Relaxed structures: amorphous SiO2/HfO2 with an oxide layer of 50% Ho and 50% Mo

Each slab has the added oxide between SiO2 below and HfO2 above. Learned potentials melted, quenched and relaxed it. DFT then relaxed only its middle, for up to 12 steps.

A slab (Hf24Ho4Mo4O114Si24), relaxed in r2SCAN:
170
Lattice="10.5 0 0 0 10.5 0 0 0 30" pbc="T T F"
O 4.976 3.59 5.32
O 7.311 4.863 5.372
O 5.118 6.359 5.38
O 6.064 8.851 5.432
O 5.819 0.955 5.521
O 8.697 2.614 5.626
O 8.28 0.032 5.653
O 0.345 1.408 5.699
O 3.318 1.573 5.798
Si 5.746 4.946 5.837
O 3.46 8.271 6.035
Si 4.845 2.131 6.072
O 9.864 5.05 6.13
Si 5.002 7.804 6.11
Si 6.719 10.214 6.057
Si 9.296 1.217 6.202
Si 8.514 4.124 6.184
Si 1.825 1.175 6.376
O 1.703 10.051 6.382
O 1.164 7.209 6.587
Si 2.095 8.552 6.862
Si 0.31 5.913 7.161
O 5.679 4.941 7.469
O 5.481 2.404 7.582
O 1.847 2.175 7.664
O 7.958 3.794 7.681
O 5.318 7.782 7.71
O 6.62 9.999 7.694
O 9.252 0.925 7.832
O 1.253 4.799 7.894
Si 6.4 3.652 8.153
O 9.771 6.56 8.187
O 2.117 8.838 8.461
Si 1.799 3.466 8.643
Si 5.643 9.071 8.643
O 8.858 8.914 8.861
O 4.357 10.012 8.961
Si 8.827 0.05 9.102
O 7.444 0.792 9.474
O 3.176 3.72 9.502
Si 9.481 7.545 9.465
O 6.398 3.216 9.726
Si 2.922 9.587 9.662
O 0.62 3.313 9.808
O 6.302 8.834 10.104
O 2.293 0.324 10.428
O 9.723 0.398 10.429
O 8.494 6.64 10.397
O 0.209 8.065 10.423
Si 6.749 1.813 10.495
O 1.28 5.857 10.494
O 2.903 8.256 10.699
Si 3.474 4.243 11.047
Si 0.694 4.438 10.993
Si 1.532 7.38 11.07
O 5.672 0.793 11.205
O 3.822 5.771 11.223
Si 6.267 9.755 11.504
O 7.921 2.092 11.605
O 9.745 4.639 11.665
Si 8.456 5.672 11.689
Si 8.875 0.755 11.812
O 4.706 3.462 11.809
O 2 3.777 11.831
O 7.03 4.921 11.779
O 7.816 10.012 12.045
Ho 1.517 1.311 12.142
O 5.384 8.925 12.526
Si 5.838 4.288 12.679
O 1.717 7.34 12.675
Ho 4.1 7.276 12.729
O 10.028 1.085 12.859
O 8.575 6.598 13.016
O 2.05 10.012 13.329
O 5.117 5.429 13.628
O 6.376 3.383 13.921
O 2.265 2.187 14.167
Si 9.468 6.644 14.34
O 10.351 8.027 14.373
Mo 1.668 8.689 14.405
O 10.268 5.293 14.656
O 3.172 7.865 14.729
Mo 5.433 4.342 15.421
O 0.068 1.698 15.652
O 3.789 3.984 15.748
Mo 1.663 2.287 15.81
O 8.7 6.875 15.8
O 9.017 10.145 15.755
Ho 8.252 1.575 15.883
O 1.251 9.463 15.957
O 5.958 5.799 16.199
O 6.299 3.036 16.419
Hf 9.733 8.612 16.58
O 8.807 3.571 16.692
O 1.207 3.866 16.694
Hf 9.924 5.241 16.673
O 6.714 0.149 16.885
O 0.632 6.951 16.949
O 2.491 1.25 17.051
O 8.29 8.659 18.13
O 8.265 1.608 18.202
Hf 7.286 3.655 18.158
O 8.316 5.491 18.179
O 0.226 9.023 18.443
Ho 6.764 7.025 18.466
O 2.779 8.747 18.467
Hf 1.624 0.012 18.625
Mo 6.747 0.119 18.61
O 0.524 1.825 18.611
O 5.755 5.013 18.636
O 2.768 5.358 18.558
O 5.67 9.047 18.563
O 5.844 1.746 18.684
O 0.227 5.222 18.682
Hf 1.495 3.666 18.825
Hf 1.63 7.047 18.781
O 3.075 0.282 19.927
O 3.109 3.27 19.863
Hf 9.492 1.766 19.959
O 8.32 3.537 19.956
Hf 4.298 5.258 19.986
Hf 4.175 8.767 20.026
Hf 9.36 8.774 19.983
O 8.151 10.498 20.005
Hf 9.292 5.375 20.095
Hf 4.462 1.834 20.166
O 8.221 7.075 20.232
O 3.054 7.071 20.326
O 0.265 0.041 20.448
O 0.279 7.125 20.401
O 5.5 7.068 20.361
O 5.554 0.025 20.523
O 0.309 3.522 20.527
O 5.483 3.54 20.64
O 4.365 1.8 22.162
O 9.616 1.796 22.162
O 4.367 5.293 22.157
O 9.614 5.298 22.157
O 4.364 8.809 22.154
O 9.613 8.808 22.153
O 1.64 1.798 22.361
O 6.89 1.795 22.351
O 1.637 5.295 22.354
O 6.888 5.291 22.358
O 1.638 8.8 22.351
O 6.887 8.794 22.354
Hf 0.521 0.048 22.646
Hf 5.771 0.045 22.643
Hf 0.524 3.545 22.649
Hf 5.772 3.542 22.648
Hf 0.525 7.048 22.641
Hf 5.777 7.043 22.644
Hf 3.108 1.796 23.748
Hf 8.355 1.792 23.744
Hf 3.11 5.295 23.74
Hf 8.36 5.292 23.743
Hf 3.109 8.8 23.738
Hf 8.36 8.797 23.74
O 4.398 0.048 24.117
O 9.647 0.044 24.118
O 4.4 3.547 24.121
O 9.647 3.547 24.117
O 4.401 7.049 24.11
O 9.652 7.049 24.11
O 1.956 0.045 24.172
O 7.204 0.045 24.169
O 1.959 3.549 24.175
O 7.207 3.541 24.173
O 1.963 7.048 24.163
O 7.213 7.043 24.169

A slab (Hf24Ho4Mo4O114Si24), relaxed in r2SCAN:
170
Lattice="10.5 0 0 0 10.5 0 0 0 31" pbc="T T F"
O 4.485 0.013 5.252
O 4.401 7.62 5.315
O 4.502 2.638 5.799
O 2.312 8.982 5.893
Si 3.951 9.093 5.851
O 3.802 5.15 5.995
Si 5.057 1.201 6.249
O 6.688 1.162 6.414
O 2.048 3.235 6.627
Si 3.596 3.694 6.643
Si 4.222 6.594 6.596
O 0.42 6.954 7.029
Si 1.615 8.083 7.102
O 8.996 0.065 7.301
O 10.227 4.294 7.252
O 5.656 6.439 7.338
O 4.698 9.013 7.315
O 8.428 6.353 7.528
O 2.917 7.122 7.511
Si 7.608 0.792 7.73
Si 0.862 3.185 7.727
O 4.47 0.941 7.767
Si 9.959 5.845 7.768
O 0.477 1.61 7.91
O 0.916 9.347 7.903
Si 10.395 0.1 8.164
O 4.059 3.789 8.191
Si 6.963 6.134 8.23
O 6.933 4.547 8.521
Si 5.059 10.08 8.463
O 8.03 2.126 8.602
O 6.671 10.283 8.629
O 1.39 3.783 9.154
Si 7.185 3.26 9.449
O 10.299 5.777 9.384
O 6.636 6.993 9.553
O 10.001 0.114 9.731
Si 4.217 3.024 9.651
O 5.771 2.558 9.764
O 4.318 9.708 9.812
O 3.404 1.663 10.107
Si 0.958 4.955 10.217
O 8.589 8.5 10.164
O 2.033 6.1 10.705
Si 7.414 7.617 10.803
Si 9.023 9.921 10.774
Si 3.797 0.305 10.888
O 7.789 3.863 10.856
O 3.902 4.045 10.851
O 7.67 0.273 11.144
O 0.529 4.118 11.541
O 8.043 6.424 11.68
O 2.553 10.177 11.679
O 6.447 8.568 11.754
O 5.069 0.444 11.933
Si 7.353 4.989 11.968
O 5.775 5.293 12.035
Si 2.647 6.684 12.105
Si 6.531 10.227 12.147
O 0.157 1.508 12.195
O 9.689 9.612 12.197
O 3.775 7.917 12.252
Si 4.428 4.38 12.369
Si 0.827 2.94 12.643
O 1.53 7.673 12.791
O 3.314 5.459 12.927
Si 2.425 9.087 12.909
O 7.658 2.01 12.982
Si 10.344 0.236 13.15
O 2.312 2.683 13.086
O 4.873 3.233 13.363
O 7.878 4.621 13.472
O 1.145 9.946 13.722
O 6.636 10.013 13.749
O 10.317 3.355 13.899
Ho 5.249 8.255 13.948
Mo 8.51 2.994 14.054
O 3.442 9.496 14.19
O 9.396 0.661 14.379
Ho 3.737 1.763 14.404
O 5.712 6.265 14.965
O 1.673 1.405 15.628
Hf 7.808 0.319 15.677
O 7.991 2.551 15.653
O 9.081 6.386 15.762
O 2.1 7.182 15.764
O 7.735 8.726 15.873
Ho 1.749 9.804 15.855
O 1.759 4.462 16.035
O 5.966 0.795 16.123
O 3.898 2.607 16.366
O 4.859 8.183 16.477
Mo 5.438 6.515 16.675
Mo 8.974 7.746 16.749
O 0.012 8.659 16.695
Mo 1.852 5.979 16.986
O 3.477 10.325 17.003
Hf 2.038 2.63 17.132
O 8.857 0.291 17.312
O 4.021 5.587 17.278
O 7.01 6.54 17.526
Hf 5.159 1.579 17.754
O 0.188 6.173 17.751
O 9.122 3.244 18.234
O 5.707 3.508 18.191
O 2.408 7.32 18.396
Hf 3.864 8.995 18.376
O 0.755 1.556 18.536
O 1.84 4.376 18.497
O 8.906 7.901 18.679
O 3.326 2.134 18.77
O 7.083 1.492 18.896
Hf 9.194 1.34 18.961
O 5.242 7.683 19.225
O 5.007 10.482 19.21
Hf 10.366 4.545 19.336
O 2.138 9.567 19.311
Ho 3.976 4.3 19.419
Hf 0.525 7.941 19.372
Hf 7.212 3.63 19.542
O 8.452 5.327 19.547
Hf 7.325 6.914 19.783
Hf 2.189 0.932 20.013
O 6.033 5.34 20.153
O 0.135 6.369 20.444
O 8.969 2.92 20.609
O 8.425 0.204 20.744
Hf 6.425 0.416 20.741
O 3.3 5.805 20.84
O 6.096 2.532 20.907
O 0.075 8.998 20.899
O 0.859 3.982 20.971
Hf 4.522 7.319 21.173
O 3.537 3.212 21.281
O 0.725 1.213 21.383
O 6.128 8.919 21.438
O 8.269 7.424 21.515
O 3.316 0.566 21.58
O 3.126 8.245 22.104
Hf 10.156 2.874 22.241
Hf 2.376 4.611 22.305
Hf 9.745 9.951 22.47
Hf 5.012 2.861 22.648
Hf 9.839 6.465 22.57
O 5.64 6.638 22.65
O 5.87 0.806 22.752
O 1.325 6.176 22.897
Hf 2.229 1.085 23.132
O 9.419 4.51 23.178
Hf 7.091 8.129 23.213
O 9.377 1.342 23.275
O 1.476 3.013 23.304
O 4.111 4.637 23.406
O 0.943 10.14 23.436
O 6.899 3.217 23.47
O 10.357 8.051 23.683
Hf 1.948 8.209 23.687
O 8.033 9.808 23.831
O 8.155 6.55 23.919
O 3.945 1.828 23.956
Hf 7.667 1.466 24.39
Hf 4.752 6.351 24.429
O 3.065 9.942 24.387
Hf 4.985 10.393 24.369
O 5.55 8.421 24.54
Hf 7.791 4.593 24.604
O 2.998 7.082 24.931
O 6.137 5.352 25.403
O 8.389 2.938 25.509
O 6.225 0.774 25.56

A slab (Hf24Ho4Mo4O114Si24), relaxed in r2SCAN:
170
Lattice="10.5 0 0 0 10.5 0 0 0 30" pbc="T T F"
O 0.985 2.749 5.212
O 1.237 5.369 5.339
O 4.037 5.784 5.41
O 2.121 0.061 5.586
O 10.129 0.573 5.587
O 2.299 7.861 5.564
O 9.185 4.072 5.795
Si 1.067 1.28 5.921
Si 0.334 4.105 5.909
O 6.572 4.59 5.898
Si 2.515 6.272 5.887
O 8.583 8.67 5.891
O 7.373 2.01 5.974
O 6.233 7.219 5.958
Si 5.492 5.781 6.224
Si 7.741 3.559 6.426
O 6.373 9.893 6.431
Si 1.964 9.177 6.461
Si 9.562 9.841 6.499
Si 7.108 8.425 6.59
Si 7.122 0.737 6.989
O 0.416 9.106 7.011
O 8.574 0.166 7.516
O 1.441 1.63 7.49
O 0.587 4.054 7.51
O 2.531 6.176 7.504
O 5.068 5.57 7.784
O 2.905 9.26 7.787
O 7.752 3.458 8.081
O 3.155 3.699 8.055
O 7.347 8.009 8.15
O 6.284 1.317 8.246
Si 1.657 3.068 8.226
Si 3.575 5.255 8.339
Si 7.092 2.42 9.148
Si 2.66 9.476 9.377
O 1.306 3.154 9.784
Si 7.145 8.109 9.763
O 1.318 8.646 9.788
O 3.526 5.479 9.888
O 2.52 0.521 9.968
O 8.255 1.647 9.968
O 7.215 9.695 10.143
O 6.127 3.126 10.23
O 3.878 8.914 10.233
O 5.81 7.387 10.319
O 8.322 7.389 10.622
O 9.822 10.101 10.553
Si 8.34 0.214 10.704
Si 0.493 9.116 11.097
Si 4.643 7.989 11.301
Si 1.213 3.44 11.355
Si 3.631 5.328 11.475
Si 2.361 0.696 11.601
O 10.23 3.993 11.675
Si 6.147 3.517 11.806
O 2.339 4.467 11.934
O 3.641 6.858 11.95
O 1.497 2.001 12.042
O 5.031 4.677 11.973
O 10.388 7.929 11.979
O 1.524 9.902 12.07
Si 8.832 7.521 12.167
O 8.098 0.488 12.284
O 7.649 3.898 12.251
O 3.771 0.722 12.367
O 5.242 8.699 12.568
Si 9.086 4.452 12.719
O 5.736 2.339 12.806
O 8.846 6.051 12.854
O 8.014 8.496 13.175
Si 4.752 1.288 13.515
Mo 8.671 10.474 14.006
O 9.659 4.168 14.211
O 10.305 10.004 14.159
O 5.605 0.26 14.381
Ho 6.079 8.721 14.444
O 8.75 1.616 14.601
O 3.726 2.142 14.552
O 10.329 7.272 14.79
O 7.663 5.376 15.449
Mo 9.463 5.913 15.461
O 8.027 9.588 15.479
O 3.025 4.59 15.694
O 1.756 9.992 15.846
Ho 10.111 2.739 15.906
O 4.294 8.684 15.877
Mo 3.387 3.03 16.123
O 0.071 4.931 16.38
Ho 10.195 8.981 16.424
O 1.744 2.255 16.503
O 5.158 2.958 16.666
Mo 2.963 9.24 16.843
O 8.307 2.968 16.921
Hf 6.69 4.394 16.929
O 5.321 5.866 16.923
O 8.971 7.08 16.887
O 1.661 7.865 17.11
O 10.171 0.787 17.602
O 3.366 0.296 17.806
O 3.204 2.961 18.39
O 6.97 0.472 18.473
Hf 1.464 1.703 18.631
Hf 8.535 1.783 18.641
O 10.42 3.033 18.649
O 7.154 5.566 18.561
O 3.567 8.313 18.598
Ho 5.13 1.646 18.701
O 6.757 3.116 18.736
O 3.268 5.726 18.674
Hf 5.172 6.721 18.679
O 6.844 8.125 18.691
O 10.194 8.489 18.664
O 10.424 5.832 18.814
Hf 1.651 6.821 18.947
Hf 8.672 6.909 18.965
O 1.6 0.001 19.794
Hf 6.93 9.596 20.016
O 8.789 0.143 20.073
Hf 3.366 4.194 20.117
O 5.168 5.284 20.145
O 5.071 0.01 20.151
Hf 10.385 4.284 20.247
Hf 6.922 4.287 20.337
Hf 3.479 9.387 20.32
Hf 10.364 9.518 20.33
O 1.67 2.68 20.506
O 8.603 2.792 20.534
O 1.651 5.219 20.473
O 8.649 5.345 20.46
O 4.992 2.804 20.603
O 1.653 8.05 20.583
O 5.022 8.011 20.616
O 8.625 8.141 20.63
O 3.359 0.984 22.201
O 6.868 0.988 22.198
O 10.369 0.987 22.194
O 3.357 6.236 22.202
O 6.866 6.241 22.198
O 10.364 6.241 22.205
O 3.362 3.509 22.4
O 6.864 3.512 22.391
O 10.363 3.515 22.392
O 3.372 8.761 22.397
O 6.871 8.764 22.389
O 10.374 8.762 22.397
Hf 1.61 2.394 22.683
Hf 5.114 2.397 22.686
Hf 8.616 2.397 22.68
Hf 1.62 7.645 22.691
Hf 5.12 7.648 22.684
Hf 8.62 7.648 22.685
Hf 3.362 4.98 23.786
Hf 6.865 4.982 23.78
Hf 10.363 4.981 23.785
Hf 3.372 10.23 23.786
Hf 6.873 10.23 23.781
Hf 10.373 10.233 23.781
O 8.625 1.021 24.149
O 1.615 1.019 24.155
O 5.117 1.021 24.154
O 1.609 3.828 24.212
O 5.116 3.832 24.211
O 8.612 3.831 24.208
O 1.615 6.269 24.163
O 5.113 6.272 24.152
O 8.611 6.273 24.158
O 1.625 9.077 24.218
O 5.127 9.08 24.212
O 8.62 9.081 24.21

A slab (Hf24Ho4Mo4O114Si24), relaxed in r2SCAN:
170
Lattice="10.5 0 0 0 10.5 0 0 0 30" pbc="T T F"
O 5.09 1.649 5.237
O 3.092 10.142 5.219
O 2.459 2.173 5.252
O 7.808 2.2 5.502
O 2.63 7.328 5.526
Si 3.602 1.123 5.722
O 10.441 2.784 5.817
O 6.095 4.151 5.763
O 2.141 4.635 5.91
O 9.418 0.23 5.98
Si 6.279 2.517 5.953
O 0.182 6.115 5.972
Si 1.507 3.139 6.149
Si 3.26 8.761 6.069
Si 9.194 1.832 6.278
Si 1.749 6.162 6.302
O 4.846 8.746 6.293
O 8.343 5.433 6.409
O 9.32 8.074 6.536
O 6.265 6.781 6.709
Si 6.777 5.261 6.754
O 7.219 9.412 6.832
Si 9.443 6.507 6.908
Si 8.832 9.543 6.933
Si 6.088 8.315 7.199
O 3.617 1.126 7.353
O 2.619 8.9 7.547
O 6.202 2.205 7.552
O 1.699 2.822 7.744
O 8.988 1.961 7.903
O 1.749 6.509 7.91
O 6.53 4.688 8.253
Si 3.077 2.262 8.38
O 9.324 9.931 8.431
O 4.138 3.494 8.48
O 9.465 6.393 8.54
Si 5.746 3.326 8.63
Si 2.61 7.685 8.622
O 5.972 8.357 8.832
O 3.969 6.852 8.935
Si 9.2 0.909 9.098
O 2.944 1.531 9.796
O 0.032 1.359 9.901
Si 5.218 7.342 9.898
O 1.906 8.352 9.888
Si 9.182 6.243 10.149
O 7.99 0.91 10.172
O 6.193 3.256 10.177
O 5.926 5.97 10.412
O 8.318 4.903 10.507
Si 6.742 4.651 10.844
O 8.344 7.49 10.82
O 0.078 6.167 11.023
O 4.839 8.146 11.211
Si 1.855 9.036 11.324
Si 3.018 1.22 11.364
Si 0.278 1.012 11.464
O 0.496 9.896 11.498
O 3.048 10.099 11.635
Si 8.04 0.776 11.79
O 1.613 1.739 12.013
O 4.281 1.925 12.015
O 7.95 9.715 12.176
O 9.467 1.364 12.316
Si 8.293 8.148 12.326
O 6.898 1.664 12.449
O 6.477 4.373 12.435
O 1.797 7.804 12.379
Si 0.48 6.797 12.469
O 9.759 7.805 12.956
Si 5.432 1.499 13.088
Ho 5.056 8.442 13.272
O 7.166 7.629 13.384
O 4.602 5.931 13.485
O 5.247 0.013 13.575
O 0.76 5.92 13.767
Mo 5.582 4.661 14.083
O 5.252 2.694 14.238
O 7.234 5.321 14.73
O 3.355 8.973 14.8
O 0.689 9.648 15.086
Ho 0.602 7.272 15.365
O 7.924 0.916 15.478
O 2.655 1.446 15.494
Mo 2.29 10.203 15.514
Mo 7.303 6.947 15.593
O 5.743 7.886 15.562
O 4.861 4.604 15.74
O 8.939 7.574 15.655
O 5.202 0.451 16.249
Ho 4.373 2.664 16.559
Mo 6.931 0.655 16.806
O 1.607 6.368 16.955
O 7.164 6.28 17.192
O 7.147 9.375 17.223
O 2.458 9.706 17.213
Ho 4.754 8.915 17.316
O 6.451 2.432 17.359
O 3.535 3.517 18.453
O 8.031 0.866 18.698
O 5.505 0.038 18.806
O 3.254 7.972 18.823
O 8.54 4.427 18.922
Hf 1.821 6.272 18.878
O 3.119 0.828 19.05
O 0.625 0.861 19.011
O 5.837 7.789 18.988
O 0.661 7.964 19.008
O 0.941 4.333 19.063
O 6.01 4.435 19.08
O 8.397 7.803 19.094
Hf 7.304 2.828 19.212
Hf 2.001 2.513 19.389
Hf 7.273 6.087 19.362
Hf 7.231 9.467 19.378
Hf 1.949 9.627 19.353
O 3.435 5.889 20.226
Hf 4.543 4.213 20.408
Hf 4.553 0.705 20.505
Hf 9.812 0.873 20.529
Hf 9.94 4.387 20.48
Hf 4.51 7.707 20.521
Hf 9.83 7.826 20.547
O 8.744 2.59 20.645
O 5.968 2.411 20.747
O 8.722 9.684 20.734
O 8.697 6.045 20.835
O 3.401 9.498 20.809
O 3.391 2.576 20.868
O 0.71 6.151 20.878
O 0.707 2.577 20.999
O 5.921 6.115 20.991
O 5.974 9.506 21.025
O 0.71 9.609 20.989
O 4.818 0.813 22.634
O 10.069 0.818 22.622
O 4.814 4.308 22.636
O 10.064 4.314 22.623
O 4.815 7.804 22.635
O 10.066 7.816 22.624
O 2.098 0.813 22.818
O 7.346 0.811 22.828
O 2.094 4.317 22.82
O 7.341 4.308 22.836
O 2.095 7.815 22.82
O 7.344 7.81 22.831
Hf 0.98 2.564 23.101
Hf 6.229 2.558 23.122
Hf 0.979 6.065 23.104
Hf 6.229 6.059 23.122
Hf 0.981 9.565 23.104
Hf 6.233 9.56 23.118
Hf 3.564 0.811 24.215
Hf 8.821 0.812 24.213
Hf 3.562 4.312 24.216
Hf 8.821 4.309 24.215
Hf 3.563 7.811 24.216
Hf 8.819 7.811 24.214
O 2.417 2.564 24.631
O 4.859 2.558 24.595
O 7.674 2.558 24.648
O 10.117 2.564 24.58
O 2.417 6.066 24.636
O 4.86 6.057 24.595
O 7.675 6.062 24.644
O 10.115 6.062 24.581
O 2.416 9.563 24.638
O 4.859 9.561 24.585
O 7.673 9.563 24.644
O 10.115 9.567 24.579

A slab (Hf24Ho4Mo4O114Si24), relaxed in r2SCAN:
170
Lattice="10.5 0 0 0 10.5 0 0 0 30" pbc="T T F"
O 4.387 8.602 5.222
O 2.157 7.042 5.362
O 7.006 9.18 5.388
O 1.742 9.541 5.441
O 4.971 0.527 5.633
O 9.665 8.575 5.65
Si 2.89 8.423 5.798
Si 5.517 9.542 5.939
O 10.315 5.756 6.042
O 5.868 2.868 6.077
O 2.182 4.626 6.102
O 7.888 6.806 6.146
O 10.125 0.453 6.17
O 8.047 4.34 6.247
Si 8.16 8.385 6.221
Si 1.388 6 6.34
Si 0.329 9.527 6.26
O 3.144 2.26 6.385
Si 4.702 1.822 6.544
O 0.4 2.81 6.561
Si 8.85 5.644 6.711
Si 1.938 3.24 6.865
Si 7.188 3.207 6.969
Si 9.874 1.693 7.142
O 8.286 2.009 7.124
O 3.113 8.473 7.415
O 5.635 9.435 7.552
O 8.072 8.752 7.815
O 0.643 9.047 7.798
O 1.496 6.551 7.871
O 4.987 1.571 8.136
O 8.966 5.626 8.334
Si 1.843 8.073 8.339
O 1.97 3.516 8.45
O 6.578 3.609 8.438
O 10.328 1.296 8.627
Si 6.776 9.222 8.679
Si 5.467 2.714 9.221
O 7.257 0.042 9.504
O 4.165 3.456 9.807
O 10.041 3.538 9.767
Si 9.441 5.059 9.751
O 6.173 8.205 9.799
Si 2.566 3.436 9.941
O 2.061 8.237 9.919
Si 0.171 2.054 9.997
O 0.117 6.062 10.252
O 1.738 2.126 10.456
O 6.187 2.147 10.546
Si 6.561 0.627 10.845
O 2.196 4.637 10.946
O 8.315 4.988 10.915
O 9.973 1.219 11.186
O 5.286 10.225 11.211
Si 5.553 8.58 11.285
Si 1.01 5.567 11.512
O 4.099 7.891 11.496
Si 2.504 8.168 11.486
O 7.609 0.62 12.123
O 1.722 6.848 12.22
Si 9.007 1.44 12.428
Si 8.811 4.564 12.416
O 10.436 4.899 12.528
O 6.595 8.377 12.454
O 1.964 9.266 12.498
O 8.698 2.963 12.686
O 7.99 5.282 13.534
O 9.501 0.629 13.762
Ho 7.563 9.538 13.928
O 5.273 2.067 14.005
O 9.388 8.262 14.016
Ho 0.959 8.312 14.128
O 1.94 4.142 14.237
O 2.841 1.553 14.85
Ho 8.61 6.504 15.036
Si 10.211 0.728 15.278
O 6.92 8.091 15.276
O 0.29 2.227 15.404
O 0.924 10.146 15.421
O 6.483 0.508 15.518
Mo 4.722 1.556 15.503
Mo 2.003 3.072 15.517
O 0.301 6.307 15.535
O 3.933 3.309 16.038
O 4.104 10.282 15.956
O 3.005 5.938 16.085
O 6.577 5.738 16.164
O 9.02 0.346 16.28
Si 6.647 7.296 16.628
O 1.755 8.121 16.775
Mo 1.478 6.343 16.894
Hf 2.491 10.058 16.978
O 1.53 4.026 17.082
Ho 4.748 5.112 17.099
Hf 7.351 0.858 17.273
O 5.548 1.97 17.307
O 8.159 7.385 17.304
O 5.272 7.616 17.372
O 2.144 1.38 17.563
O 8.374 2.669 17.724
O 0.612 6.163 18.457
O 3.523 6.227 18.729
O 7.24 9.825 18.661
O 6.165 4.544 18.843
O 3.414 9.411 18.753
Hf 1.509 2.747 18.932
O 10.273 1.441 18.975
O 3.414 3.583 18.982
O 10.225 9.171 18.977
O 10.249 3.872 19.192
Hf 8.576 8.063 19.156
Hf 5.216 2.757 19.321
Hf 4.726 7.769 19.312
O 7.017 1.768 19.401
Mo 8.858 2.577 19.458
O 6.68 7.302 19.549
O 1.812 1.181 20.287
O 8.842 6.375 20.312
O 4.891 1.107 20.422
Hf 3.301 5.176 20.512
Hf 0.142 5.453 20.514
Hf 6.75 5.509 20.518
Hf 10.499 10.399 20.458
Hf 6.852 0.061 20.562
Hf 3.259 10.355 20.568
O 8.754 1.179 20.812
O 8.306 3.8 20.814
O 1.604 3.846 20.875
O 1.762 6.415 20.85
O 4.894 6.401 20.888
O 5.106 9.151 20.904
O 5.127 3.854 21.037
O 8.471 9.171 20.97
O 1.599 9.236 21.055
O 3.331 5.021 22.635
O 6.833 5.018 22.635
O 10.33 5.02 22.634
O 3.338 10.266 22.631
O 6.832 10.27 22.633
O 10.339 10.271 22.63
O 3.334 2.493 22.821
O 6.829 2.492 22.826
O 10.331 2.495 22.828
O 3.332 7.742 22.831
O 6.836 7.74 22.823
O 10.328 7.744 22.829
Hf 1.582 3.61 23.114
Hf 5.081 3.612 23.116
Hf 8.58 3.61 23.116
Hf 1.581 8.857 23.113
Hf 5.085 8.858 23.115
Hf 8.581 8.86 23.114
Hf 3.334 1.022 24.212
Hf 6.831 1.024 24.217
Hf 10.333 1.022 24.214
Hf 3.329 6.272 24.221
Hf 6.832 6.274 24.218
Hf 10.327 6.272 24.219
O 1.586 2.168 24.637
O 5.079 2.173 24.644
O 8.58 2.173 24.643
O 1.579 4.976 24.59
O 5.079 4.98 24.591
O 8.579 4.98 24.59
O 1.575 7.419 24.643
O 5.084 7.421 24.642
O 8.578 7.424 24.649
O 1.586 10.227 24.585
O 5.085 10.229 24.587
O 8.586 10.233 24.582
